Relaxed structures from a DFT study of a Si dangling bond (backed by three N) near the interface of Si3N4 on the polar faces of Al0.25Ga0.75N

They can include metastable forms and reference structures, such as a clean host or a free molecule. Learned potentials proposed many of the starting structures, and made any amorphous part.

A reaction's end (Al20FGa55H21N146Si50, net moment 1 μB), relaxed in r2SCAN:
293
Lattice="11.4786 0 0 -0.4415 11.4701 0 -0.3003 -0.2072 23.7841" pbc="T T T"
H 7.271 10.319 0.021
N 10.199 1.202 0.478
N 0.044 6.632 0.544
N 9.177 4.41 0.686
N 6.992 1.982 0.784
N 3.834 2.715 0.841
N 0.752 3.522 0.844
N 6.091 5.028 0.773
N 2.127 8.899 0.84
N 10.564 9.682 0.82
N 4.306 11.08 0.781
N 1.637 0.418 0.946
N 3.103 5.806 0.947
N 8.305 7.371 0.92
N 5.245 8.043 0.911
N 7.47 10.424 1.006
Ga 8.743 2.498 1.246
Ga 10.142 7.859 1.332
Al 9.251 10.969 1.313
Ga 6.538 0.279 1.426
Ga 3.361 0.894 1.441
Al 0.406 1.679 1.358
Ga 5.69 3.189 1.401
Ga 10.954 4.874 1.404
Ga 7.837 5.573 1.449
Ga 1.794 7.05 1.376
Al 0.841 10.189 1.413
Ga 2.581 4.098 1.46
Al 4.765 6.27 1.453
Ga 6.988 8.633 1.543
Ga 3.903 9.331 1.496
N 9.229 10.938 3.231
N 0.359 1.755 3.273
N 8.792 2.516 3.254
N 10.966 4.847 3.315
N 10.104 7.843 3.292
N 0.862 10.077 3.323
N 6.529 0.207 3.373
N 3.492 0.955 3.386
N 5.664 3.321 3.359
N 2.577 4.057 3.407
N 7.827 5.548 3.371
N 4.826 6.33 3.374
N 1.737 7.113 3.372
N 3.898 9.321 3.421
N 6.949 8.614 3.451
Ga 1.685 0.446 3.921
Ga 10.099 1.242 3.943
Ga 6.999 2.014 3.934
Al 3.043 5.83 3.927
Ga 10.548 9.65 3.93
Ga 3.904 2.754 3.99
Ga 0.806 3.518 3.968
Ga 9.203 4.287 3.954
Al 6.089 5.057 3.976
Ga -0.031 6.61 3.993
Ga 8.334 7.344 3.978
Al 5.218 8.079 4.015
Al 2.138 8.857 3.997
Ga 7.457 10.435 3.97
Ga 4.346 11.144 4.035
N 1.694 0.461 5.893
N 10.098 1.228 5.895
N 6.989 1.958 5.904
N 3.897 2.751 5.931
N 0.776 3.544 5.922
N 9.254 4.3 5.903
N 6.108 5.043 5.861
N 3 5.845 5.851
N -0.029 6.559 5.943
N 8.337 7.36 5.913
N 5.193 8.13 5.894
N 2.165 8.853 5.898
N 10.537 9.652 5.881
N 7.424 10.456 5.922
N 4.371 11.13 5.986
Al 6.549 0.214 6.534
Ga 8.763 2.5 6.516
Ga 5.671 3.259 6.536
Ga 2.571 4.052 6.525
Al 10.984 4.802 6.525
Ga 7.875 5.558 6.5
Ga 4.776 6.32 6.52
Al 1.722 7.096 6.494
Ga 10.115 7.875 6.534
Ga 6.978 8.644 6.506
Al 3.894 9.366 6.526
Ga 9.212 10.917 6.545
Ga 3.454 0.964 6.565
Ga 0.386 1.738 6.56
Ga 0.833 10.146 6.551
N 6.538 0.216 8.437
N 10.993 4.791 8.42
N 7.829 5.554 8.435
N 1.728 7.097 8.382
N 6.947 8.626 8.449
N 3.923 9.33 8.415
N 3.423 1.002 8.527
N 0.418 1.7 8.531
N 8.759 2.503 8.458
N 5.633 3.284 8.494
N 2.613 4.007 8.485
N 4.829 6.316 8.478
N 10.108 7.912 8.475
N 0.847 10.192 8.524
N 9.213 10.915 8.496
Ga 9.201 4.312 9.034
Ga -0.037 6.604 9.029
Ga 8.316 7.36 9.017
Al 5.224 8.091 9.031
Ga 10.088 1.236 9.114
Ga 6.982 1.999 9.097
Al 3.9 2.757 9.105
Ga 0.843 3.517 9.134
Al 6.109 5.032 9.053
Ga 3.022 5.815 9.092
Ga 2.155 8.858 9.115
Ga 7.429 10.409 9.087
Ga 4.31 11.135 9.067
Al 1.719 0.454 9.171
Ga 10.561 9.693 9.192
N 6.13 5.001 10.946
N 8.345 7.381 10.925
N 5.212 8.089 10.917
N 3.903 2.764 11.003
N 9.196 4.313 10.957
N 2.965 5.842 11.038
N -0.016 6.644 10.95
N 7.432 10.412 11.048
N 4.263 11.051 11.007
N 1.687 0.454 11.095
N 10.069 1.297 11.058
N 7.041 1.982 11.068
N 0.818 3.494 11.133
N 2.18 8.807 11.082
N 10.559 9.755 11.211
Ga 10.971 4.868 11.527
Ga 6.465 0.168 11.593
Al 8.787 2.58 11.587
Ga 5.669 3.23 11.636
Ga 7.861 5.621 11.586
Ga 4.784 6.274 11.555
Ga 10.099 7.901 11.606
Ga 6.985 8.597 11.565
Al 3.929 9.269 11.607
Ga 3.475 0.969 11.713
Al 0.353 1.707 11.656
Al 1.671 7.072 11.678
Ga 2.604 4.057 11.782
Ga 9.132 11.025 11.759
Ga 0.944 10.118 11.871
H 0.228 1.506 13.234
H 3.71 1.119 13.29
N 6.093 0.007 13.424
N 8.946 2.948 13.396
N 10.802 5.204 13.453
N 8.079 5.773 13.501
N 5.006 6.115 13.451
N 1.395 7.155 13.55
N 9.993 7.82 13.5
N 6.981 8.286 13.452
N 4.055 8.699 13.553
N 5.568 3.143 13.725
N 2.947 4.278 13.654
N 9.025 -0.005 13.805
N 1.57 9.835 13.818
H -0.01 4.536 13.873
Si 9.157 4.571 13.932
H 4.259 9.633 13.948
H 6.535 3.401 13.959
Si 8.395 7.418 14.011
Si 5.485 7.625 14.042
Si -0.212 6.845 14.12
Si 4.547 4.664 14.208
H 0.45 2.642 14.297
Si 2.382 8.349 14.317
H 9.323 10.968 14.355
Si 5.608 1.344 14.452
Si 6.957 11.178 14.486
Si 8.841 1.718 14.57
N 0.558 3.382 15.004
N 7.263 1.379 15.145
Si 2.177 3.899 15.121
Si 0.894 10.605 15.115
N 1.524 0.806 15.386
N 10.668 10.649 15.541
N 9.243 4.347 15.603
N 3.372 2.74 15.712
N 5.677 7.671 15.748
N 8.464 7.859 15.72
N 4.659 0.464 15.773
N 10.094 1.84 15.779
N 6.592 10.179 15.795
N 4.672 4.853 15.938
N -0.385 6.798 15.875
Si 10.634 3.455 16.034
H 7.082 3.969 15.952
N 2.802 8.051 16.006
Si -0.102 0.808 16.144
Si 3.025 1.18 16.149
H 9.083 5.14 16.208
N 1.938 5.255 16.243
Si 7.031 8.586 16.3
Si 4.365 7.928 16.748
Si 4.54 3.36 16.84
Si 9.805 7.591 16.755
N 1.283 10.022 16.757
Si 5.268 10.865 16.781
H 6.411 2.068 16.94
Si 0.498 5.757 17.008
Si 3.424 5.404 17.056
Si -0.366 10.199 17.16
N 4.244 9.577 17.391
N 11.084 4.206 17.48
Si 2.509 9.166 17.458
N 5.68 2.362 17.593
F 6.8 6.002 17.662
N 2.592 1.354 17.797
N 10.3 8.918 17.804
N -0.144 0.315 17.871
N 6.852 0.125 18.038
N 9.415 6.435 17.956
N 4.021 6.713 17.959
N 7.087 8.773 18.013
N 3.488 4.013 18.058
H 2.025 0.622 18.197
N 0.621 6.754 18.445
H 8.758 2.144 18.512
Si 7.99 5.98 18.706
Si 7.372 10.364 18.74
Si 2.672 2.736 18.796
Si 10.089 3.879 18.924
Si 5.911 1.277 19.017
N 9.654 2.204 18.99
N 8.378 4.423 19.234
Si 10.593 6.519 19.239
N 2.111 8.854 19.199
Si 10.366 0.681 19.287
N 8.979 10.672 19.372
Si 10.112 9.299 19.507
Si 6.503 8.131 19.571
Si 4.277 6.275 19.675
N 4.978 -0.064 19.819
N 1.299 3.028 19.832
Si 1.619 7.27 19.8
N 10.948 4.984 19.942
N 3.812 2.306 19.985
N 5.428 4.904 20.032
N 2.571 5.858 20.145
N 7.504 6.867 20.104
N 4.899 7.921 20.129
N 6.4 2.475 20.24
N 9.908 7.772 20.183
N 6.641 9.756 20.179
Si 7.111 4.039 20.312
N 2.142 0.32 20.374
Si 1.72 10.065 20.444
Si 1.14 4.656 20.483
N -0.026 9.89 20.464
Si 4.893 3.373 20.62
Si 3.774 0.745 20.657
Si 4.782 9.737 20.663
Si 1.129 1.597 20.917
N 10.989 0.935 21.008
H -0.386 10.703 20.98
Si 8.702 7.378 21.334
N 0.712 7.368 21.421
H 0.173 8.234 21.38
N 3.139 9.875 21.54
Si 7.262 10.097 21.777
N 8.368 0.286 22.02
N 7.348 4.323 22.047
N 0.781 4.83 22.196
N 9.55 6.03 22.221
N 8.209 8.75 22.182
N 4.073 0.943 22.337
N 4.507 3.648 22.277
N 5.532 10.148 22.268
H 7.564 0.83 22.356
Si 9.808 1.258 22.38
N 1.669 2.297 22.404
N 10.11 3.039 22.383
H 5.472 6.144 22.401
Si -0.157 6.243 22.508
Si 8.96 4.406 22.697
Si 5.763 4.754 22.804
Si 4.051 10.828 22.816
Si 3.424 2.413 22.905
Si 0.372 3.351 22.905
H 1.904 8.672 23.603
H 10.212 9.451 23.58
H 7.946 7.322 23.694
H 4.974 7.894 23.674

A reaction's end (Al20FGa55H21N146Si50, net moment 1 μB), relaxed in HSE06:
293
Lattice="11.4786 0 0 -0.4415 11.4701 0 -0.3003 -0.2072 23.7841" pbc="T T T"
H 7.33 10.313 0.016
N 10.211 1.2 0.474
N 0.068 6.631 0.549
N 9.194 4.408 0.689
N 7.006 1.982 0.81
N 3.847 2.71 0.836
N 0.769 3.522 0.836
N 6.104 5.026 0.779
N 2.141 8.899 0.847
N 10.579 9.679 0.831
N 4.325 11.071 0.762
N 8.321 7.369 0.926
N 5.261 8.039 0.917
N 1.651 0.414 0.962
N 3.118 5.804 0.974
N 7.487 10.421 1.006
Ga 8.76 2.497 1.24
Ga 10.158 7.856 1.333
Al 9.266 10.967 1.315
Ga 6.554 0.271 1.414
Ga 3.382 0.886 1.429
Al 0.419 1.678 1.352
Ga 5.701 3.189 1.4
Ga 10.972 4.873 1.396
Ga 7.851 5.571 1.446
Ga 1.808 7.052 1.382
Al 0.853 10.186 1.419
Ga 2.594 4.091 1.457
Al 4.781 6.268 1.459
Ga 7.004 8.633 1.541
Ga 3.919 9.329 1.491
N 9.24 10.937 3.236
N 0.37 1.756 3.271
N 8.805 2.515 3.254
N 10.978 4.846 3.311
N 10.115 7.84 3.296
N 0.873 10.074 3.329
N 6.539 0.203 3.368
N 3.507 0.952 3.38
N 5.673 3.321 3.361
N 2.588 4.052 3.406
N 7.839 5.546 3.371
N 4.84 6.329 3.38
N 1.747 7.113 3.378
N 3.91 9.321 3.419
N 6.961 8.613 3.452
Ga 1.699 0.445 3.906
Ga 10.11 1.241 3.937
Ga 7.011 2.011 3.92
Ga 9.216 4.285 3.947
Al 3.054 5.828 3.916
Ga 10.558 9.646 3.927
Ga 3.915 2.752 3.985
Ga 0.815 3.519 3.961
Al 6.101 5.055 3.974
Ga -0.021 6.607 3.991
Ga 8.343 7.342 3.975
Al 5.228 8.079 4.012
Al 2.152 8.854 3.995
Ga 7.466 10.434 3.964
Ga 4.358 11.142 4.029
N 3.008 5.842 5.848
N 1.703 0.46 5.886
N 10.106 1.226 5.892
N 6.997 1.957 5.898
N 3.903 2.749 5.93
N 0.783 3.543 5.919
N 9.261 4.3 5.9
N 6.115 5.042 5.861
N -0.023 6.559 5.943
N 8.344 7.36 5.913
N 5.201 8.129 5.893
N 2.173 8.852 5.898
N 10.545 9.65 5.88
N 7.432 10.454 5.919
N 4.377 11.128 5.983
Al 6.556 0.212 6.524
Ga 0.394 1.736 6.548
Ga 8.771 2.497 6.504
Ga 5.677 3.257 6.525
Ga 2.577 4.051 6.514
Al 10.991 4.801 6.517
Ga 7.883 5.557 6.491
Ga 4.781 6.32 6.509
Al 1.73 7.094 6.485
Ga 10.122 7.873 6.528
Ga 6.984 8.644 6.499
Al 3.903 9.364 6.519
Ga 0.84 10.147 6.541
Ga 9.219 10.915 6.536
Ga 3.46 0.962 6.555
N 6.542 0.214 8.431
N 8.764 2.501 8.448
N 10.995 4.791 8.415
N 7.832 5.553 8.428
N 1.731 7.096 8.378
N 6.949 8.626 8.446
N 3.926 9.328 8.411
N 3.427 1 8.521
N 0.422 1.699 8.522
N 5.636 3.284 8.488
N 2.614 4.009 8.48
N 4.83 6.315 8.472
N 10.111 7.911 8.472
N 0.851 10.191 8.516
N 9.216 10.913 8.49
Ga 9.203 4.31 9.019
Al 6.111 5.035 9.039
Ga -0.034 6.603 9.018
Ga 8.318 7.359 9.007
Al 5.226 8.089 9.022
Ga 10.093 1.234 9.099
Ga 6.988 1.997 9.075
Al 3.899 2.757 9.089
Ga 0.844 3.515 9.117
Ga 3.024 5.817 9.083
Ga 2.157 8.858 9.104
Ga 7.433 10.407 9.077
Ga 4.314 11.133 9.055
Al 1.721 0.453 9.16
Ga 10.565 9.694 9.183
N 9.195 4.314 10.943
N 6.128 5.005 10.938
N -0.016 6.642 10.944
N 8.343 7.381 10.916
N 5.209 8.083 10.914
N 10.07 1.294 11.044
N 7.041 1.98 11.048
N 3.899 2.767 10.995
N 2.964 5.844 11.038
N 7.432 10.411 11.043
N 4.265 11.047 10.998
N 1.687 0.454 11.085
N 0.814 3.498 11.118
N 2.176 8.807 11.075
N 10.559 9.756 11.204
Ga 10.964 4.869 11.519
Ga 4.783 6.272 11.547
Ga 6.466 0.168 11.578
Al 0.352 1.709 11.638
Al 8.79 2.578 11.565
Ga 5.673 3.227 11.587
Ga 7.865 5.621 11.572
Ga 10.098 7.901 11.592
Ga 6.983 8.595 11.554
Al 3.924 9.265 11.594
Ga 3.474 0.964 11.697
Al 1.664 7.076 11.677
Ga 9.133 11.027 11.748
Ga 2.591 4.058 11.752
Ga 0.942 10.12 11.863
H 0.239 1.523 13.219
H 3.704 1.129 13.28
N 6.099 0.039 13.41
N 8.945 2.945 13.368
N 10.787 5.204 13.447
N 6.963 8.263 13.438
N 8.066 5.765 13.489
N 4.997 6.085 13.464
N 9.979 7.813 13.48
N 4.048 8.681 13.55
N 1.378 7.163 13.552
N 5.562 3.139 13.717
N 2.914 4.269 13.654
N 9.023 0.009 13.804
N 1.577 9.847 13.815
H 6.532 3.411 13.917
H -0.031 4.54 13.872
Si 9.146 4.565 13.92
H 4.262 9.611 13.942
Si 8.387 7.409 13.999
Si 5.476 7.613 14.032
Si 4.521 4.608 14.145
Si -0.233 6.847 14.117
H 0.422 2.662 14.306
Si 2.369 8.356 14.316
Si 5.623 1.357 14.446
H 9.321 10.99 14.358
Si 6.956 11.204 14.475
Si 8.848 1.734 14.562
N 0.528 3.399 15.014
N 7.266 1.402 15.141
Si 2.133 3.919 15.124
Si 0.917 10.636 15.112
N 1.548 0.844 15.372
N 10.695 10.682 15.526
N 9.183 4.31 15.581
N 3.392 2.828 15.722
N 5.681 7.641 15.749
N 8.459 7.875 15.69
N 4.668 0.522 15.768
N 10.099 1.844 15.766
N 6.552 10.185 15.752
N -0.417 6.796 15.867
Si 10.587 3.469 16.039
N 4.738 4.855 15.955
N 2.798 8.055 16.006
Si -0.086 0.832 16.142
Si 3.042 1.236 16.128
H 5.524 5.483 16.149
H 8.924 5.057 16.209
N 1.91 5.257 16.259
Si 7.037 8.611 16.273
Si 4.365 7.95 16.744
N 1.293 10.054 16.747
Si 9.774 7.593 16.763
Si 5.281 10.889 16.782
H 6.433 2.082 16.941
Si 4.539 3.338 16.911
Si 0.436 5.764 17.016
Si 3.331 5.41 17.14
Si -0.362 10.218 17.149
F 7.019 5.511 17.292
Si 2.504 9.179 17.448
N 4.24 9.595 17.36
N 11.036 4.231 17.474
N 5.71 2.375 17.603
N 2.61 1.392 17.774
N 10.302 8.934 17.786
N -0.135 0.337 17.859
N 4.041 6.703 17.934
N 6.86 0.135 18.035
N 9.349 6.467 17.968
N 7.136 8.825 17.962
N 3.488 4.013 18.082
H 2.08 0.629 18.169
N 0.572 6.757 18.44
H 8.716 2.154 18.605
Si 7.83 6.014 18.639
Si 7.381 10.361 18.745
Si 2.674 2.725 18.832
Si 10.028 3.916 18.926
Si 5.934 1.281 19.038
N 9.652 2.225 18.99
N 8.355 4.46 19.233
Si 10.526 6.528 19.236
N 2.11 8.847 19.171
Si 10.372 0.701 19.283
N 8.992 10.692 19.368
Si 6.528 7.996 19.461
Si 10.119 9.314 19.495
Si 4.301 6.301 19.68
N 5.014 -0.06 19.815
N 1.305 3.037 19.836
Si 1.591 7.27 19.781
N 10.93 4.994 19.938
N 3.835 2.294 19.988
N 5.424 4.906 20.038
N 2.559 5.866 20.091
N 4.9 7.925 20.111
N 6.418 2.497 20.242
N 7.538 6.832 20.217
N 9.916 7.801 20.193
N 6.662 9.688 20.156
N 2.162 0.328 20.347
Si 7.122 4.081 20.323
N -0.002 9.904 20.431
Si 1.74 10.067 20.419
Si 1.123 4.671 20.465
Si 4.913 3.367 20.629
Si 4.842 9.704 20.643
Si 3.798 0.721 20.66
Si 1.145 1.597 20.914
N 11.008 0.942 21.003
H -0.36 10.709 20.956
N 0.718 7.37 21.411
Si 8.725 7.394 21.364
H 0.163 8.224 21.361
N 3.168 9.897 21.501
Si 7.293 10.076 21.746
N 8.387 0.282 22.001
N 7.361 4.325 22.064
N 0.797 4.828 22.184
N 9.583 6.035 22.245
N 8.27 8.781 22.22
N 5.562 10.141 22.249
H 7.574 0.83 22.298
N 4.088 0.937 22.336
N 4.525 3.641 22.282
Si 9.82 1.257 22.372
N 1.685 2.293 22.4
N 10.124 3.037 22.389
H 5.469 6.137 22.407
Si -0.14 6.239 22.506
Si 8.979 4.415 22.699
Si 5.777 4.751 22.808
Si 4.081 10.819 22.791
Si 3.439 2.407 22.899
Si 0.384 3.349 22.895
H 1.907 8.676 23.611
H 10.206 9.449 23.593
H 7.968 7.325 23.701
H 4.991 7.881 23.681

A reaction's end (Al20FGa55H21N146Si50, net moment 1 μB), relaxed in HSE06 under constraints:
293
Lattice="11.4786 0 0 -0.4415 11.4701 0 -0.3003 -0.2072 23.7841" pbc="T T T"
H 7.315 10.308 0.024
N 10.205 1.208 0.474
N 0.054 6.638 0.546
N 9.182 4.416 0.683
N 6.998 1.987 0.804
N 3.839 2.72 0.836
N 0.759 3.529 0.839
N 6.097 5.032 0.771
N 2.133 8.905 0.849
N 10.572 9.686 0.833
N 4.313 11.081 0.771
N 8.313 7.377 0.928
N 5.253 8.047 0.919
N 1.644 0.421 0.959
N 3.109 5.812 0.967
N 7.479 10.426 1.011
Ga 8.751 2.504 1.244
Ga 10.15 7.864 1.339
Al 9.26 10.974 1.321
Ga 6.547 0.279 1.421
Ga 3.371 0.898 1.437
Al 0.413 1.684 1.356
Ga 5.694 3.196 1.401
Ga 10.96 4.878 1.399
Ga 7.841 5.577 1.448
Ga 1.8 7.057 1.382
Al 0.847 10.194 1.424
Ga 2.587 4.1 1.46
Al 4.772 6.274 1.458
Ga 3.91 9.335 1.497
Ga 6.996 8.637 1.55
N 9.235 10.942 3.238
N 0.365 1.76 3.273
N 8.8 2.52 3.254
N 10.972 4.851 3.311
N 10.11 7.845 3.298
N 0.869 10.079 3.332
N 6.535 0.208 3.37
N 3.502 0.958 3.384
N 5.669 3.325 3.359
N 2.583 4.058 3.407
N 7.833 5.551 3.371
N 4.835 6.333 3.378
N 1.742 7.117 3.377
N 3.906 9.325 3.422
N 6.956 8.617 3.457
Ga 1.694 0.451 3.916
Ga 10.106 1.246 3.941
Ga 7.005 2.016 3.927
Al 3.05 5.833 3.922
Ga 10.555 9.652 3.932
Ga 3.911 2.758 3.989
Ga 0.811 3.524 3.965
Ga 9.21 4.29 3.952
Al 6.096 5.059 3.977
Ga -0.025 6.612 3.994
Ga 8.338 7.345 3.981
Al 5.223 8.083 4.017
Al 2.147 8.858 4
Ga 7.461 10.439 3.971
Ga 4.353 11.147 4.035
N 3.007 5.845 5.849
N 1.702 0.463 5.89
N 10.104 1.229 5.894
N 6.995 1.96 5.9
N 3.902 2.752 5.931
N 0.782 3.546 5.92
N 9.259 4.302 5.901
N 6.114 5.045 5.862
N -0.024 6.561 5.943
N 8.342 7.363 5.916
N 5.199 8.131 5.896
N 2.172 8.855 5.901
N 10.543 9.653 5.883
N 7.43 10.457 5.922
N 4.376 11.131 5.986
Al 6.555 0.214 6.531
Ga 8.769 2.5 6.511
Ga 5.676 3.26 6.532
Ga 2.576 4.053 6.521
Al 10.99 4.803 6.521
Ga 7.881 5.56 6.497
Ga 4.781 6.322 6.516
Al 1.73 7.096 6.49
Ga 10.12 7.876 6.533
Ga 6.983 8.647 6.506
Al 3.902 9.367 6.525
Ga 0.839 10.148 6.548
Ga 9.218 10.918 6.543
Ga 3.46 0.966 6.563
Ga 0.393 1.739 6.554
N 6.544 0.215 8.435
N 10.999 4.791 8.416
N 7.834 5.554 8.432
N 1.734 7.096 8.38
N 6.951 8.627 8.45
N 3.929 9.33 8.415
N 3.43 1.001 8.525
N 0.424 1.699 8.524
N 8.764 2.501 8.452
N 5.638 3.284 8.49
N 2.618 4.009 8.482
N 4.833 6.316 8.476
N 10.113 7.912 8.473
N 0.852 10.19 8.52
N 9.217 10.913 8.494
Ga 9.206 4.31 9.023
Al 6.113 5.034 9.049
Ga -0.032 6.604 9.022
Ga 8.32 7.36 9.014
Al 5.229 8.09 9.029
Ga 10.095 1.233 9.104
Ga 6.987 1.998 9.087
Al 3.904 2.758 9.1
Ga 0.849 3.514 9.123
Ga 3.028 5.816 9.089
Ga 2.16 8.858 9.11
Ga 7.433 10.409 9.087
Ga 4.318 11.134 9.065
Al 1.724 0.453 9.165
Ga 10.565 9.693 9.191
N 9.204 4.311 10.944
N 6.134 5.001 10.944
N -0.011 6.644 10.944
N 8.349 7.382 10.92
N 5.215 8.083 10.918
N 10.075 1.29 11.045
N 3.908 2.765 11.001
N 2.97 5.842 11.038
N 4.272 11.046 11.007
N 1.693 0.45 11.087
N 7.042 1.979 11.057
N 0.824 3.493 11.118
N 2.182 8.806 11.078
N 7.435 10.41 11.051
N 10.562 9.754 11.211
Ga 10.976 4.866 11.516
Ga 6.471 0.167 11.595
Al 0.358 1.706 11.641
Al 8.794 2.575 11.565
Ga 5.677 3.228 11.618
Ga 7.872 5.619 11.575
Ga 4.789 6.27 11.556
Ga 10.102 7.897 11.604
Ga 6.989 8.592 11.565
Al 3.93 9.264 11.6
Ga 3.479 0.965 11.704
Al 1.672 7.072 11.678
Ga 2.603 4.055 11.766
Ga 9.136 11.027 11.758
Ga 0.946 10.117 11.866
H 0.245 1.503 13.219
H 3.705 1.121 13.285
N 6.105 0.033 13.43
N 8.955 2.938 13.363
N 10.815 5.198 13.438
N 6.976 8.264 13.449
N 8.094 5.763 13.481
N 5.007 6.097 13.463
N 9.99 7.809 13.494
N 1.391 7.155 13.552
N 4.054 8.685 13.554
N 5.568 3.143 13.736
N 2.934 4.275 13.651
N 9.026 0.009 13.811
N 1.573 9.832 13.818
H -0.006 4.531 13.865
Si 9.172 4.559 13.908
H 4.263 9.617 13.945
H 6.534 3.413 13.953
Si 8.395 7.402 14.01
Si 5.485 7.615 14.04
Si -0.218 6.837 14.117
Si 4.528 4.638 14.188
H 0.459 2.633 14.303
Si 2.379 8.348 14.316
H 9.322 10.986 14.364
Si 5.623 1.359 14.46
Si 6.965 11.204 14.496
Si 8.853 1.741 14.568
N 0.56 3.377 15.002
Si 2.161 3.909 15.119
Si 0.899 10.602 15.115
N 7.272 1.402 15.155
N 1.531 0.804 15.38
N 10.678 10.65 15.537
N 9.277 4.309 15.556
N 3.36 2.758 15.707
N 8.466 7.88 15.708
N 4.664 0.491 15.772
N 10.112 1.833 15.771
N 5.678 7.67 15.752
N 6.585 10.188 15.791
N 4.674 4.843 15.949
N -0.396 6.796 15.872
Si 10.64 3.452 16.029
N 2.802 8.051 16.01
Si -0.092 0.805 16.14
Si 3.023 1.19 16.14
H 8.929 5.004 16.194
N 1.925 5.257 16.248
H 6.036 5.254 16.2
F 7.028 5.231 16.316
Si 7.035 8.596 16.293
Si 4.367 7.944 16.748
Si 9.79 7.584 16.755
N 1.283 10.029 16.755
Si 5.271 10.879 16.78
H 6.407 2.087 16.935
Si 4.501 3.335 16.862
Si 0.468 5.757 17.01
Si 3.394 5.408 17.077
Si -0.368 10.201 17.157
N 4.237 9.589 17.378
N 11.069 4.216 17.477
Si 2.506 9.169 17.452
N 5.673 2.372 17.588
N 2.591 1.37 17.787
N 10.295 8.92 17.797
N -0.144 0.32 17.864
N 4.051 6.706 17.947
N 6.843 0.135 18.037
N 9.382 6.448 17.963
N 7.087 8.783 18.009
N 3.471 4.015 18.066
H 2.047 0.625 18.192
N 0.596 6.752 18.445
H 8.743 2.153 18.516
Si 7.907 6.05 18.713
Si 7.368 10.373 18.738
Si 2.661 2.735 18.81
Si 10.049 3.911 18.907
Si 5.904 1.291 19.017
N 9.643 2.226 18.981
N 8.345 4.462 19.212
Si 10.558 6.529 19.238
N 2.109 8.852 19.187
Si 10.362 0.701 19.278
N 8.977 10.688 19.359
Si 10.111 9.313 19.495
Si 6.514 8.117 19.568
Si 4.276 6.293 19.674
N 4.985 -0.052 19.815
N 1.294 3.039 19.834
Si 1.599 7.274 19.791
N 10.923 4.992 19.94
N 3.813 2.306 19.984
N 5.419 4.918 20.034
N 2.562 5.871 20.122
N 4.898 7.935 20.113
N 6.396 2.499 20.228
N 7.513 6.895 20.197
N 9.909 7.794 20.189
N 6.646 9.755 20.177
Si 7.101 4.07 20.303
N 2.143 0.33 20.362
N -0.02 9.905 20.442
Si 1.724 10.073 20.426
Si 1.119 4.67 20.47
Si 4.893 3.379 20.618
Si 3.775 0.741 20.66
Si 4.797 9.748 20.653
Si 1.129 1.607 20.914
N 10.989 0.949 21.001
H -0.377 10.716 20.958
N 0.707 7.374 21.411
Si 8.723 7.417 21.367
H 0.16 8.232 21.361
N 3.15 9.9 21.517
Si 7.274 10.118 21.771
N 8.37 0.308 22.013
N 7.352 4.333 22.043
N 0.78 4.837 22.186
N 9.56 6.05 22.238
N 8.245 8.801 22.206
N 4.072 0.948 22.336
H 7.562 0.863 22.31
N 4.512 3.651 22.275
N 5.54 10.16 22.256
Si 9.812 1.27 22.378
N 1.671 2.304 22.4
N 10.114 3.048 22.388
H 5.462 6.145 22.401
Si -0.153 6.249 22.507
Si 8.964 4.421 22.695
Si 5.767 4.756 22.8
Si 4.06 10.835 22.805
Si 3.425 2.419 22.9
Si 0.373 3.358 22.9
H 1.9 8.684 23.613
H 10.211 9.461 23.595
H 7.957 7.326 23.704
H 4.984 7.89 23.684
